Relaxed structures: amorphous SiO2/HfO2 with an oxide layer of 75% Ho and 25% Dy

Each slab has the added oxide between SiO2 below and HfO2 above. Learned potentials melted, quenched and relaxed it. DFT then relaxed only its middle, for up to 12 steps.

A slab (Dy2Hf24Ho6O108Si24), relaxed in r2SCAN:
164
Lattice="10.5 0 0 0 10.5 0 0 0 30" pbc="T T F"
O 0.076 7.246 5.498
O 2.615 6.814 5.674
O 7.717 6.801 6.027
O 3.907 4.44 6.078
O 1.752 9.341 6.14
O 5.443 2.107 6.165
O 6.523 4.466 6.215
Si 1.427 7.761 6.249
O 3.986 0.092 6.324
O 5.176 6.732 6.316
Si 9.23 7.217 6.427
Si 3.738 6.014 6.506
O 6.92 10.473 6.51
Si 5.208 3.607 6.641
O 9.103 8.836 6.613
Si 5.449 0.635 6.844
Si 6.545 5.991 6.783
Si 2.524 10.424 7.071
O 1.488 1.186 7.297
Si 8.323 10.082 7.28
O 9.348 0.839 7.482
O 10.342 3.313 7.511
O 9.539 5.99 7.471
O 1.266 7.563 7.866
Si 0.108 1.765 7.992
O 3.376 6.123 8.091
O 5.057 3.62 8.258
Si 10.142 4.735 8.292
O 6.45 5.825 8.434
O 5.37 0.556 8.463
O 2.964 9.984 8.59
O 7.96 9.428 8.707
O 1.083 5.178 8.902
Si 2.001 6.512 8.862
Si 5.653 4.68 9.321
O 9.039 4.415 9.397
Si 4.172 0.146 9.469
O 0.282 1.794 9.611
Si 8.589 8.659 10.01
O 10.241 8.602 10.101
O 3.744 1.555 10.19
O 4.283 5.046 10.191
O 8.133 7.151 10.235
O 1.98 7.179 10.343
O 4.585 9.681 10.728
O 6.428 4.403 10.817
Si 0.333 2.226 11.151
Dy 8.604 5.307 11.168
Si 0.784 7.953 11.168
O 8.104 9.673 11.193
Si 4.928 4.672 11.624
Si 3.395 2.061 11.687
O 1.904 2.678 11.655
O 10.024 3.515 11.753
O 10.414 6.718 12.044
O 0.061 1.082 12.209
O 4.397 3.27 12.224
O 1.284 8.955 12.271
Si 4.642 9.986 12.336
O 6.65 7.934 12.44
O 4.819 5.968 12.565
Si 7.439 9.393 12.62
O 3.668 0.758 12.661
O 6.142 10.426 12.813
Si 5.37 7.354 13.195
O 4.302 8.608 13.235
Ho 0.462 3.036 13.737
O 8.516 6.272 13.728
Si 10.153 6.543 13.664
O 8.51 9.424 13.776
Ho 0.085 10.021 13.751
O 6.803 4.361 14.067
O 0.261 5.169 14.317
O 2.445 2.844 14.578
O 5.999 6.818 14.633
O 0.23 7.681 14.626
Si 7.33 5.73 14.71
O 9.957 1.477 14.778
Ho 6.104 2.761 15.339
O 1.823 0.035 15.478
O 3.083 6.714 15.568
O 7.051 0.713 16.026
O 4.531 1.129 16.014
Hf 2.474 1.778 16.116
Dy 1.124 6.151 16.139
Ho 2.91 8.82 16.142
O 7.521 5.738 16.308
O 7.914 3.194 16.491
Si 5.682 0.138 16.635
Ho 9.182 1.475 16.633
O 4.853 3.937 16.632
Ho 4.96 6.192 16.552
O 5.091 9.113 16.62
O 0.777 2.873 16.819
O 1.138 8.08 17.11
Hf 7.969 4.383 18.022
O 10.074 5.286 18.129
O 3.766 7.331 18.102
O 10.103 0.253 18.233
O 2.951 2.341 18.183
O 5.766 0.306 18.28
O 2.7 4.937 18.344
O 6.072 5.351 18.39
O 2.793 9.982 18.445
Hf 1.012 3.692 18.626
Hf 4.551 3.729 18.687
Hf 0.649 9.055 18.735
O 9.359 2.872 18.874
O 6.583 2.954 18.937
Hf 4.747 8.948 18.895
O 6.53 8.087 18.969
O 9.472 8.075 19.147
Hf 2.812 1.042 19.85
Hf 2.903 6.399 19.869
Hf 9.978 6.387 19.92
Hf 9.865 1.236 19.968
Hf 6.209 1.286 19.983
Hf 6.195 6.503 20.01
O 1.308 7.567 19.985
O 1.161 2.316 20.057
O 4.425 2.336 20.183
O 8.087 5.462 20.205
O 8.029 0.428 20.384
O 1.078 5.059 20.406
O 4.526 5.054 20.372
O 1.004 10.355 20.434
O 4.464 7.637 20.462
O 4.587 10.359 20.457
O 2.803 1.071 22.093
O 6.309 1.067 22.091
O 9.812 1.071 22.093
O 2.798 6.319 22.075
O 6.309 6.313 22.072
O 9.815 6.319 22.074
O 2.81 3.79 22.286
O 6.31 3.784 22.277
O 9.81 3.789 22.286
O 2.809 9.044 22.276
O 6.31 9.039 22.27
O 9.813 9.043 22.276
Hf 1.06 4.907 22.565
Hf 4.561 4.901 22.56
Hf 8.06 4.9 22.56
Hf 1.06 10.162 22.573
Hf 4.561 10.157 22.568
Hf 8.062 10.156 22.569
Hf 2.81 2.32 23.68
Hf 6.31 2.317 23.676
Hf 9.81 2.32 23.68
Hf 2.809 7.568 23.661
Hf 6.311 7.565 23.656
Hf 9.812 7.566 23.661
O 4.561 1.021 24.046
O 8.06 1.019 24.048
O 1.059 6.274 24.039
O 4.559 6.272 24.026
O 8.062 6.269 24.028
O 1.059 1.024 24.056
O 1.06 3.469 24.099
O 4.564 3.466 24.099
O 8.057 3.465 24.098
O 1.061 8.716 24.093
O 4.562 8.712 24.088
O 8.059 8.71 24.086

A slab (Dy2Hf24Ho6O108Si24), relaxed in r2SCAN:
164
Lattice="10.5 0 0 0 10.5 0 0 0 29" pbc="T T F"
O 3.533 9.895 5.121
O 1.272 0.677 5.209
O 3.287 2.171 5.176
O 3.229 7.18 5.47
O 9.991 2.781 5.563
Si 2.821 0.724 5.723
O 2.45 4.68 5.687
O 9.232 0.253 5.912
O 5.011 3.895 5.864
Si 0.002 1.269 5.97
O 7.404 2.807 6.02
Si 3.462 3.5 6.083
Si 3.416 8.642 6.151
Si 2.376 6.126 6.381
Si 8.826 3.444 6.491
O 0.836 6.633 6.543
O 8.62 5.064 6.59
Si 6.089 3.212 6.867
O 1.993 8.897 6.947
O 7.237 9.408 7.038
O 4.726 8.61 7.084
Si 8.752 9.887 7.212
O 3.221 0.674 7.33
O 6.768 6.92 7.284
O 9.786 8.64 7.384
O 0.48 1.343 7.53
Si 0.744 7.982 7.473
O 5.498 1.942 7.69
O 3.233 3.182 7.682
Si 7.53 5.58 7.706
Si 6.188 8.374 7.702
O 6.457 4.384 7.919
O 3.021 6.167 7.896
O 9.069 2.975 8.033
Si 3.953 1.817 8.231
O 8.807 0.345 8.531
Si 9.789 1.639 8.59
O 1.191 7.721 8.999
O 8.345 5.725 9.084
Si 2.489 6.785 9.326
O 6.136 8.535 9.296
O 3.838 1.608 9.806
O 3.763 7.52 9.991
O 10.23 1.738 10.15
O 1.819 5.735 10.347
O 7.637 3.439 10.476
Si 8.423 4.863 10.457
Si 5.048 8.36 10.514
O 9.979 4.637 10.852
O 4.56 9.845 10.904
Si 4.553 0.932 11.101
O 6.034 1.544 11.252
Si 0.488 5.836 11.301
O 7.636 5.776 11.512
O 10.116 7.164 11.454
O 5.91 7.707 11.69
Si 10.061 1.384 11.757
Si 7.19 2.546 11.763
Ho 8.176 7.748 12.057
O 8.451 1.612 12.214
O 10.445 10.392 12.187
O 3.72 1.262 12.427
O 0.238 2.495 12.731
O 1.168 5.505 12.777
Ho 5.744 5.618 12.761
O 3.716 6.194 12.786
O 6.845 3.47 13.057
Si 2.32 6.517 13.485
O 1.942 8.052 13.606
O 7.376 6.901 13.813
Si 3.777 1.697 14.006
Ho 1.583 3.572 13.999
Ho 1.057 9.997 14.049
O 3.857 3.314 14.164
O 2.296 1.302 14.54
Ho 8.883 2.739 14.453
O 5.058 1.164 14.823
O 9.64 0.799 14.948
O 5.477 5.553 14.976
O 2.346 5.781 15.003
O 10.434 4.049 15.169
Si 6.749 6.636 15.293
O 5.788 7.908 15.62
Dy 5.557 3.437 15.833
O 0.13 9.166 15.796
O 7.48 2.32 16.03
Hf 3.805 7.034 16.048
O 3.621 9.029 16.133
Ho 5.591 10.063 16.122
Si 9.405 10.16 16.083
O 7.772 5.799 16.165
O 7.946 9.415 16.152
Dy 0.713 5.497 16.784
O 2.11 7.308 17.252
O 4.195 3.263 17.537
O 1.384 3.516 17.649
O 9.36 0.288 17.668
O 4.627 6.482 17.655
O 1.527 0.388 17.826
O 4.104 0.367 17.82
O 6.638 3.943 17.818
O 9.664 6.88 17.789
O 6.729 0.366 17.904
O 9.229 3.865 17.948
Hf 2.627 9.18 17.986
Hf 7.827 2.241 18.099
Hf 2.638 2.067 18.2
Hf 7.939 5.57 18.233
O 7.001 7.391 18.156
Hf 7.833 9.141 18.348
O 1.11 5.502 19.186
Hf 0.102 0.304 19.389
Hf 0.12 3.741 19.422
Hf 5.147 3.927 19.356
Hf 5.301 7.161 19.436
O 1.104 8.953 19.382
Hf 5.31 0.43 19.454
Hf 0.125 7.158 19.495
O 6.398 2.172 19.583
O 3.814 8.881 19.631
O 1.212 2.014 19.744
O 6.482 5.5 19.721
O 6.329 9.159 19.698
O 9.144 1.924 19.751
O 9.146 9.08 19.839
O 3.851 2.075 19.872
O 3.957 5.499 19.939
O 9.165 5.55 19.951
O 5.013 0.27 21.522
O 10.265 0.26 21.536
O 5.014 3.767 21.522
O 10.267 3.762 21.538
O 5.015 7.269 21.518
O 10.266 7.264 21.539
O 2.486 0.264 21.717
O 7.739 0.274 21.729
O 2.489 3.767 21.72
O 7.74 3.77 21.727
O 2.486 7.267 21.716
O 7.742 7.272 21.727
Hf 3.606 2.017 22.003
Hf 8.857 2.02 22.023
Hf 3.605 5.519 22.003
Hf 8.857 5.52 22.023
Hf 3.605 9.017 22.001
Hf 8.857 9.023 22.021
Hf 1.024 0.263 23.116
Hf 6.265 0.272 23.11
Hf 1.026 3.764 23.118
Hf 6.267 3.771 23.11
Hf 1.025 7.265 23.117
Hf 6.267 7.272 23.107
O 2.176 2.013 23.535
O 4.976 2.024 23.479
O 7.417 2.023 23.545
O 10.234 2.014 23.491
O 2.172 5.518 23.535
O 4.974 5.524 23.477
O 7.414 5.522 23.54
O 10.229 5.513 23.496
O 2.174 9.012 23.535
O 4.974 9.021 23.475
O 7.414 9.023 23.541
O 10.23 9.02 23.495

A slab (Dy2Hf24Ho6O108Si24), relaxed in r2SCAN:
164
Lattice="10.5 0 0 0 10.5 0 0 0 29" pbc="T T F"
O 6.418 1.572 5.316
O 6.151 4.342 5.342
O 4.098 6.416 5.317
O 1.29 6.825 5.362
O 8.534 3.008 5.489
O 9.166 7.465 5.462
O 7.341 9.453 5.623
O 0.769 2.7 5.888
Si 6.956 3.012 5.886
Si 5.498 5.743 5.95
O 6.619 6.899 5.894
O 4.811 10.078 5.881
O 10.021 4.987 5.951
Si 6.309 0.128 6.076
Si 10.364 6.546 6.092
Si 2.75 7.057 6.056
Si 7.791 7.989 6.176
O 2.642 0.963 6.346
Si 9.867 3.431 6.297
O 2.774 8.665 6.287
Si 3.431 10.082 6.71
Si 2.055 2.389 6.845
O 3.116 3.634 6.865
O 6.863 2.955 7.519
O 5.06 5.32 7.456
O 2.64 6.227 7.45
O 6.517 0.387 7.661
O 10.346 6.828 7.703
Si 3.524 4.917 7.809
O 8.091 8.083 7.784
O 9.66 3.035 7.872
O 3.594 10.123 8.317
O 1.585 2.335 8.403
Si 6.589 1.735 8.546
Si 9.029 7.041 8.623
O 8.13 5.674 8.797
Si 0.263 3.022 9.101
O 5.199 1.964 9.318
O 3.394 4.583 9.364
O 0.48 4.613 9.572
O 7.718 1.457 9.661
Si 3.658 9.742 9.855
O 5.923 4.64 10.025
O 9.665 7.053 10.127
Si 7.242 5.545 10.203
O 4.758 8.571 10.167
O 2.241 9.16 10.221
O 10.379 2.017 10.297
Si 4.409 4.547 10.632
Si 0.285 5.883 10.611
O 6.819 7.056 10.707
O 3.919 0.446 10.909
Si 4.822 1.774 10.886
O 7.088 9.663 10.852
O 1.393 7.047 10.978
O 10.421 9.82 10.974
Si 7.452 0.72 11.077
Si 6.094 8.429 11.106
Si 1.091 8.734 11.265
O 4.152 3.119 11.391
O 8.083 4.816 11.364
Si 10.304 0.911 11.513
O 4.138 5.685 11.669
O 6.185 1.503 11.772
O 8.717 0.917 12.016
O 0.037 5.152 12.023
Ho 3.408 7.422 12.428
O 5.44 8.502 12.621
O 0.759 1.248 12.702
Si 9.076 4.771 12.666
O 1.578 8.752 12.789
O 9.067 3.324 13.367
O 8.774 5.93 13.733
O 6.674 10.384 14.117
Si 5.484 9.296 14.189
Ho 7.402 2.051 14.278
O 3.124 6.946 14.383
O 3.995 9.9 14.445
Ho 0.271 2.146 14.606
O 2.386 3.127 14.64
Dy 1.971 8.767 15.033
O 8.964 0.863 15.1
O 5.466 2.554 15.21
O 6.03 8.195 15.205
Dy 2.244 5.19 15.351
Ho 3.482 1.576 15.466
Ho 8.217 9.236 15.493
O 1.39 0.388 15.595
O 7.54 4.011 15.699
Hf 8.935 5.437 15.669
O 0.641 7.056 15.679
O 0.152 4.145 15.755
O 8.089 7.087 16.318
Hf 5.896 3.652 16.94
O 4.461 5.228 17.035
O 1.956 2.236 17.349
Ho 5.987 7.272 17.296
O 1.971 8.899 17.299
O 7.289 9.586 17.314
O 9.909 9.147 17.351
O 4.527 1.87 17.453
O 9.968 1.975 17.543
O 1.853 5.446 17.473
Hf 0.78 0.308 17.582
O 4.721 9.207 17.59
O 9.801 5.552 17.669
Hf 0.652 7.285 17.735
O 7.036 2.184 17.871
Hf 0.544 3.774 17.871
Hf 5.898 0.376 18.096
O 6.937 5.069 18.06
Hf 3.375 5.473 18.941
O 2.149 0.268 19.038
Hf 3.207 2.134 19.039
Hf 3.292 8.94 18.973
Hf 8.54 9.114 18.976
Hf 8.624 1.883 19.059
Hf 8.395 5.793 19.104
O 7.332 7.504 19.059
O 2.099 7.238 19.179
O 4.591 7.161 19.339
O 9.916 0.265 19.439
O 1.965 3.796 19.354
O 4.561 3.762 19.431
O 9.553 3.754 19.441
O 9.858 7.406 19.441
O 7.353 0.253 19.51
O 4.58 0.341 19.578
O 3.433 2.036 21.14
O 8.683 2.036 21.143
O 3.433 5.538 21.14
O 8.683 5.537 21.142
O 3.434 9.036 21.14
O 8.683 9.034 21.142
O 0.71 2.033 21.343
O 5.962 2.035 21.338
O 0.711 5.532 21.341
O 5.962 5.534 21.337
O 0.711 9.033 21.34
O 5.961 9.035 21.337
Hf 4.85 0.286 21.625
Hf 10.1 0.281 21.627
Hf 4.85 3.786 21.623
Hf 10.099 3.782 21.628
Hf 4.849 7.285 21.623
Hf 10.098 7.282 21.628
Hf 2.186 2.032 22.727
Hf 7.435 2.034 22.728
Hf 2.186 5.532 22.727
Hf 7.436 5.534 22.728
Hf 2.187 9.031 22.727
Hf 7.434 9.034 22.727
O 3.483 0.284 23.097
O 6.29 0.285 23.149
O 8.732 0.283 23.1
O 3.482 3.784 23.096
O 8.731 3.786 23.101
O 3.483 7.285 23.099
O 6.291 7.285 23.149
O 8.732 7.285 23.102
O 1.041 0.281 23.153
O 1.041 3.783 23.155
O 6.29 3.786 23.151
O 1.042 7.282 23.152

A slab (Dy2Hf24Ho6O108Si24), relaxed in r2SCAN:
164
Lattice="10.5 0 0 0 10.5 0 0 0 29" pbc="T T F"
O 5.259 4.156 5.225
O 2.559 4.74 5.156
O 4.433 6.752 5.169
O 10.474 4.151 5.493
Si 4.066 5.213 5.603
O 2.59 8.597 5.602
O 5.955 1.586 5.71
O 5.133 9.379 5.665
O 7.864 3.404 5.903
O 10.284 9.016 5.88
Si 4.122 8.143 6.008
Si 6.244 3.152 6.09
Si 1.242 4.993 6.107
O 0.971 6.608 6.139
O 7.634 10.082 6.167
Si 6.064 0.06 6.324
Si 1.165 8.214 6.31
Si 9.262 3.897 6.567
Si 8.955 9.348 6.806
O 3.843 5.244 7.202
O 9.126 5.378 7.209
O 8.441 7.936 7.38
O 5.896 3.523 7.636
O 4.256 7.725 7.607
O 1.379 4.453 7.659
O 5.434 0.229 7.824
O 9.848 2.943 7.782
O 1.408 8.662 7.843
O 6.817 6.023 7.983
O 9.446 10.3 8.02
Si 8.358 6.497 8.06
Si 3.867 6.323 8.396
Si 6.134 4.733 8.697
Si 0.545 3.571 8.756
O 2.524 6.724 9.216
Si 6.017 0.342 9.319
Si 1.872 8.2 9.304
O 4.859 5.566 9.411
Si 9.063 0.137 9.548
O 7.613 0.974 9.471
O 1.479 2.521 9.487
O 8.775 6.534 9.611
O 6.177 9.295 9.812
O 10.365 4.489 9.871
O 6.801 4.144 10.074
O 5.189 1.329 10.23
O 10.219 0.903 10.343
O 8.736 9.27 10.366
O 1.74 9.059 10.536
Si 9.648 5.673 10.66
Si 1.075 1.686 10.836
Si 7.259 9.156 11.034
O 2.49 1.03 11.229
O 0.268 6.675 11.24
Ho 6.539 2.326 11.432
O 8.772 5.031 11.883
O 6.942 7.837 11.902
O 0.52 2.66 12.024
O 6.998 10.44 12.02
Ho 6.568 5.68 12.195
O 5.25 3.783 12.607
Si 2.895 0.478 12.71
Si 0.683 6.91 12.793
O 2.239 7.295 12.893
O 3.817 9.563 12.9
Hf 9.894 3.66 13.22
O 1.506 0.108 13.336
O 3.904 1.623 13.346
O 8.107 2.542 13.309
O 0.412 5.463 13.543
O 10.234 7.954 13.562
Ho 6.082 9.267 13.621
O 4.744 7.318 13.739
Si 3.339 8.145 13.702
Si 4.228 3.178 13.794
O 2.923 4.053 14.142
O 7.185 5.66 14.194
Si 7.865 1.628 14.67
O 6.504 0.694 14.762
O 7.55 8.472 14.839
Ho 0.33 9.797 14.82
O 9.088 0.586 14.883
Ho 8.905 6.869 14.958
O 5.167 3.342 15.148
O 10.458 3.451 15.072
O 2.8 8.612 15.172
Dy 5.26 5.648 15.438
Hf 1.567 4.867 15.571
O 1.21 0.914 15.916
O 3.173 6.097 15.998
O 7.729 2.451 16.069
O 0.245 6.282 16.079
O 9.701 8.566 16.442
O 5.459 7.623 16.528
Dy 7.749 9.843 16.488
O 3.74 1.558 16.588
Hf 5.693 2.05 16.728
Si 2.392 0.843 16.987
Ho 10.163 2.31 17.05
Hf 3.42 7.857 17.045
O 1.374 4.186 17.417
O 5.871 0.172 17.465
O 2.597 9.759 17.578
O 5.456 5.37 17.718
O 9.065 0.551 17.751
Hf 10.397 7.305 17.833
O 8.496 6.343 17.859
O 1.932 6.983 18.156
O 1.563 1.419 18.276
Hf 6.381 7.128 18.311
O 5.873 2.812 18.502
O 9.181 3.381 18.63
O 7.546 8.792 18.591
O 4.787 8.3 18.875
O 0.077 8.896 19.121
O 3.273 3.538 19.299
Hf 1.995 5.025 19.25
Hf 5.34 10.189 19.349
Hf 8.743 4.981 19.419
Hf 5.027 4.336 19.452
Hf 8.85 10.174 19.459
Hf 1.618 10.29 19.466
O 0.027 5.865 19.748
O 3.575 0.421 19.928
O 6.855 5.804 19.911
O 3.634 5.944 19.947
O 7.053 0.556 20.009
O 10.483 0.771 20.065
O 1.774 4.701 21.587
O 5.276 4.701 21.587
O 8.777 4.7 21.586
O 1.776 9.949 21.589
O 8.778 9.95 21.589
O 5.274 9.95 21.588
O 1.776 1.975 21.781
O 5.276 1.976 21.783
O 8.773 1.976 21.78
O 1.775 7.227 21.779
O 5.276 7.227 21.782
O 8.775 7.226 21.78
Hf 0.024 0.861 22.07
Hf 3.525 0.861 22.072
Hf 7.024 0.861 22.072
Hf 0.024 6.111 22.069
Hf 3.525 6.112 22.069
Hf 7.025 6.112 22.07
Hf 1.776 3.447 23.17
Hf 5.276 3.447 23.17
Hf 8.775 3.448 23.17
Hf 1.776 8.697 23.171
Hf 5.276 8.697 23.172
Hf 8.777 8.697 23.172
O 0.024 4.741 23.544
O 3.524 4.741 23.544
O 7.027 4.74 23.543
O 0.026 9.991 23.546
O 3.525 9.991 23.547
O 7.025 9.99 23.546
O 0.025 2.3 23.593
O 3.525 2.3 23.596
O 7.025 2.299 23.599
O 0.026 7.549 23.595
O 3.524 7.549 23.595
O 7.026 7.549 23.597

A slab (Dy2Hf24Ho6O108Si24), relaxed in r2SCAN:
164
Lattice="10.5 0 0 0 10.5 0 0 0 29" pbc="T T F"
O 8.712 0.802 5.184
O 0.924 1.578 5.298
O 3.072 6.178 5.339
O 3.571 0.845 5.351
O 9.361 3.34 5.426
O 2.744 3.464 5.439
O 8.337 8.736 5.625
O 6.132 10.405 5.582
O 0.664 5.128 5.747
Si 9.87 1.815 5.763
O 8.807 6.131 5.835
O 4.128 8.732 5.809
Si 2.43 1.911 5.867
Si 7.721 10.218 5.927
Si 2.249 4.91 5.988
Si 4.583 10.281 6.108
Si 9.651 4.77 6.169
Si 3.612 7.319 6.396
Si 8.448 7.494 6.665
O 4.711 6.505 7.274
O 9.931 1.533 7.367
O 7.008 7.413 7.359
O 2.352 7.602 7.405
O 2.51 1.845 7.494
O 7.852 10.403 7.539
O 2.392 4.998 7.613
O 4.439 0.126 7.711
O 9.295 4.494 7.742
O 9.434 7.773 7.943
O 7.606 2.42 8.036
O 6.715 4.896 8.123
Si 6.062 6.389 8.134
Si 8.604 1.15 8.22
Si 2.115 6.365 8.444
Si 3.667 1.329 8.513
Si 7.96 3.932 8.494
O 4.771 2.489 8.889
O 0.833 6.78 9.261
Si 9.994 7.645 9.424
O 5.704 7.015 9.603
O 3.208 6.272 9.652
O 8.804 0.82 9.799
O 3.246 0.586 9.882
O 10.135 9.128 10.027
O 8.333 4.006 10.081
O 0.626 1.58 10.166
O 9.152 6.524 10.267
Si 4.537 3.002 10.407
O 0.432 4.275 10.362
Si 4.309 7.119 10.457
O 3.719 8.621 10.635
Si 10.424 0.126 10.72
O 2.873 3.053 10.737
O 5.076 4.484 10.67
Si 9.497 4.996 10.726
Si 1.191 2.925 10.868
Si 3.025 10.002 11.083
O 1.448 10.079 11.418
O 5.289 2.07 11.475
Ho 7.463 1.301 11.785
O 4.59 6.558 11.977
O 9.57 0.379 12.106
Si 5.191 5.054 12.203
O 9.357 5.021 12.319
O 1.086 2.767 12.476
O 3.809 10.493 12.458
O 6.744 5.046 12.596
Dy 3.246 2.223 13.015
O 6.458 10.379 12.978
O 8.259 2.833 13.16
Si 8.128 4.471 13.231
O 4.393 4.177 13.318
Si 5.029 10.405 13.675
Dy 10.475 1.379 13.794
O 1.975 1.152 14.451
O 4.712 1.348 14.466
O 8.234 5.099 14.695
O 4.579 9.295 14.786
Ho 5.057 4.003 15.528
O 9.256 1.416 15.624
O 3.111 5.433 15.648
O 8.964 9.205 15.571
O 10.475 5.608 15.948
Ho 3.231 0.431 16.014
Ho 3.866 7.448 15.968
Ho 8.861 7.001 16.057
Ho 9.128 3.702 16.202
O 5.652 5.913 16.195
O 6.883 2.966 16.29
O 2.263 9.012 16.328
Si 8.91 0.047 16.421
O 1.161 3.193 16.477
Hf 1.618 5.157 16.864
O 7.506 0.24 17.331
O 4.338 2.957 17.377
O 8.177 5.265 17.511
O 10.017 0.017 17.677
O 7.486 7.716 17.728
O 4.92 0.293 17.813
O 10.155 7.669 17.756
O 2.085 0.652 17.928
Hf 6.268 2.084 17.92
O 4.941 7.761 17.887
O 2.368 6.981 17.962
Hf 1.113 9.039 17.983
Hf 6.316 5.963 18.107
O 9.877 3.537 18.237
Hf 6.323 9.275 18.335
Hf 1.161 2.51 18.43
O 2.201 4.306 18.658
O 6.24 4.007 18.765
O 7.865 2.092 19.258
Hf 4.033 3.712 19.354
Hf 3.635 7.524 19.448
Hf 9.007 7.453 19.444
Hf 9.031 0.439 19.508
Hf 3.579 0.462 19.474
Hf 8.497 4.26 19.482
O 2.466 9.176 19.514
O 4.633 5.724 19.679
O 7.727 9.329 19.711
O 2.662 2.203 19.827
O 7.474 6.069 19.831
O 5.116 1.961 19.874
O 10.021 5.707 19.925
O 10.309 9.14 19.915
O 4.993 9.179 19.938
O 10.482 1.781 19.96
O 3.847 0.399 21.576
O 9.1 0.393 21.574
O 3.848 3.886 21.567
O 9.102 3.904 21.566
O 3.853 7.375 21.573
O 9.105 7.404 21.565
O 1.126 0.395 21.781
O 6.372 0.396 21.77
O 1.125 3.897 21.768
O 6.377 3.895 21.754
O 1.132 7.398 21.765
O 6.378 7.392 21.756
Hf 0.013 2.147 22.059
Hf 5.256 2.147 22.056
Hf 0.013 5.65 22.052
Hf 5.257 5.642 22.05
Hf 0.013 9.145 22.064
Hf 5.264 9.141 22.054
Hf 7.841 3.899 23.147
Hf 7.846 7.395 23.147
Hf 2.597 0.393 23.164
Hf 7.844 0.397 23.155
Hf 2.597 3.893 23.155
Hf 2.596 7.389 23.157
O 3.887 2.146 23.533
O 9.133 2.154 23.521
O 3.886 5.633 23.527
O 9.133 5.654 23.517
O 3.888 9.137 23.521
O 9.136 9.146 23.53
O 1.446 2.148 23.589
O 6.694 2.152 23.58
O 1.443 5.648 23.585
O 6.692 5.646 23.576
O 1.448 9.14 23.594
O 6.697 9.143 23.578

A slab (Dy2Hf24Ho6O108Si24), relaxed in r2SCAN:
164
Lattice="10.5 0 0 0 10.5 0 0 0 29" pbc="T T F"
O 4.519 5.859 5.071
O 6.736 7.377 5.21
O 4.384 8.617 5.173
O 4.951 3.143 5.406
O 8.844 5.83 5.549
O 5.227 0.574 5.608
Si 5.155 7.275 5.594
O 8.979 3.137 5.747
O 2.621 10.382 5.86
O 0.638 4.596 6.005
Si 4.517 4.554 6.062
Si 8.043 7.101 6.145
Si 4.161 9.939 6.08
O 9.036 8.365 6.207
O 8.569 0.456 6.254
O 1.422 2.11 6.315
Si 9.541 4.578 6.264
Si 5.426 1.963 6.423
Si 8.461 1.982 6.769
O 3.075 4.313 6.756
Si 1.598 0.597 6.896
Si 1.624 3.633 6.869
O 6.899 2.22 6.988
Si 9.264 9.726 7.043
O 0.322 10.137 7.088
O 5.689 4.797 7.169
O 5.017 7.252 7.221
O 7.51 6.721 7.643
O 4.37 9.854 7.719
O 4.508 1.939 7.777
O 9.303 4.631 7.898
Si 6.006 6.187 7.941
O 9.339 2.092 8.15
O 2.257 0.732 8.374
O 1.1 3.578 8.422
O 8.564 9.489 8.511
Si 3.866 0.668 8.56
Si 10.008 3.449 8.783
O 5.87 6.094 9.547
O 6.736 0 10.014
Si 8.027 9.544 10.011
O 4.222 0.562 10.105
O 9.716 3.717 10.35
O 7.584 8.053 10.486
Si 6.81 6.676 10.809
O 9.18 10.219 10.904
Si 5.511 0.243 11.048
O 7.984 5.589 11.104
O 0.846 1.323 11.207
O 2.412 3.714 11.365
O 0.979 9.137 11.519
Si 8.841 4.319 11.581
Ho 3.744 5.401 11.678
Si 0.048 10.47 11.712
O 5.819 1.609 11.85
O 5.694 6.726 11.948
O 3.031 7.452 11.906
Si 1.843 2.368 12.005
O 7.845 3.161 12.11
O 5.346 9.574 12.086
O 5.363 4.129 12.54
O 3.084 1.456 12.563
Si 6.356 2.844 12.633
Si 1.873 8.345 12.603
O 9.758 4.711 12.88
O 10.208 0.085 13.277
O 0.942 2.768 13.342
Ho 4.773 8.086 13.418
O 2.803 9.464 13.444
Si 3.224 0.486 13.845
O 1.185 7.516 13.783
O 3.746 5.747 13.856
Si 0.019 3.88 14.058
O 6.349 2.785 14.284
O 4.63 0.419 14.622
Hf 5.38 4.777 14.557
O 6.148 6.662 14.644
O 2.257 1.188 14.977
O 9.521 2.921 14.968
Dy 0.102 0.898 15.081
O 0.816 4.743 15.167
Ho 2.24 6.562 15.335
O 8.54 8.086 15.663
O 3.989 7.948 15.771
Ho 7.671 2.552 15.966
O 4.277 4.063 16.035
O 7.179 4.721 16.044
Ho 3.985 1.645 16.294
Hf 7.161 6.762 16.29
O 0.406 9.569 16.309
O 8.342 0.533 16.451
O 0.341 6.972 16.542
Si 9.932 8.281 16.462
O 2.912 10.413 17.097
Dy 0.171 4.926 17.349
Hf 4.196 8.987 17.424
O 6.304 8.173 17.567
O 5.572 0.197 17.718
O 2.7 2.802 17.73
O 2.341 5.485 17.735
O 8.658 6.061 17.719
O 5.946 3.024 17.838
O 8.991 3.326 17.841
Hf 7.54 9.9 17.835
O 5.763 5.753 17.913
O 2.42 8.105 18.029
O 9.338 8.682 18.006
Hf 4.021 4.425 18.096
Hf 1.289 9.82 18.329
Hf 7.365 4.531 18.417
O 0.279 1.078 18.599
O 7.832 0.709 19.284
O 0.319 5.988 19.379
O 2.6 0.276 19.509
Ho 5.8 1.651 19.485
Hf 2.129 2.123 19.507
Hf 9.298 2.123 19.482
Hf 2.172 6.811 19.479
Hf 5.797 7.133 19.542
Hf 9.178 7.203 19.504
O 3.998 5.887 19.681
O 4.387 8.545 19.662
O 3.994 3.128 19.892
O 7.524 5.919 19.911
O 0.619 8.542 19.929
O 7.491 8.515 19.91
O 0.47 3.25 20.006
O 7.511 3.213 20.005
O 2.288 2.087 21.632
O 5.781 2.085 21.634
O 9.275 2.085 21.634
O 2.285 7.343 21.608
O 5.778 7.338 21.612
O 9.277 7.34 21.608
O 2.285 4.614 21.817
O 5.78 4.611 21.828
O 9.281 4.611 21.823
O 2.287 9.87 21.806
O 5.79 9.868 21.809
O 9.285 9.868 21.806
Hf 0.533 3.499 22.115
Hf 4.032 3.496 22.12
Hf 7.53 3.497 22.121
Hf 0.536 8.753 22.086
Hf 4.037 8.751 22.087
Hf 7.535 8.75 22.09
Hf 2.288 0.829 23.21
Hf 5.788 0.829 23.213
Hf 9.285 0.829 23.212
Hf 2.284 6.091 23.196
Hf 5.781 6.091 23.203
Hf 9.282 6.091 23.198
O 0.535 2.124 23.585
O 4.034 2.123 23.594
O 7.53 2.125 23.595
O 0.535 4.944 23.633
O 4.029 4.941 23.64
O 7.533 4.944 23.638
O 0.532 7.383 23.558
O 4.03 7.383 23.565
O 7.53 7.384 23.566
O 0.537 10.181 23.624
O 4.038 10.179 23.624
O 7.539 10.18 23.629
